Relaxed crystal structures

NiIrCl6 (P-31c), relaxed in r2SCAN+rVV10:
{"group": "P-31c", "cell": {"a": 5.971, "c": 11.078}, "sites": [["Ni", "2a", 0, 0, 0.25], ["Ir", "2c", "1/3", "2/3", 0.25], ["Cl", "12i", 0.0186, 0.3391, 0.1316]]}

CrZrTe4 (P2/m), relaxed in rev-vdW-DF2:
{"group": "P2/m", "cell": {"a": 6.57, "b": 3.884, "c": 6.511, "beta": 90.73}, "sites": [["Cr", "1a", 0, 0, 0], ["Zr", "1e", 0.5, 0.5, 0], ["Te", "2m", 0.3193, 0, 0.7256], ["Te", "2n", 0.1495, 0.5, 0.2548]]}
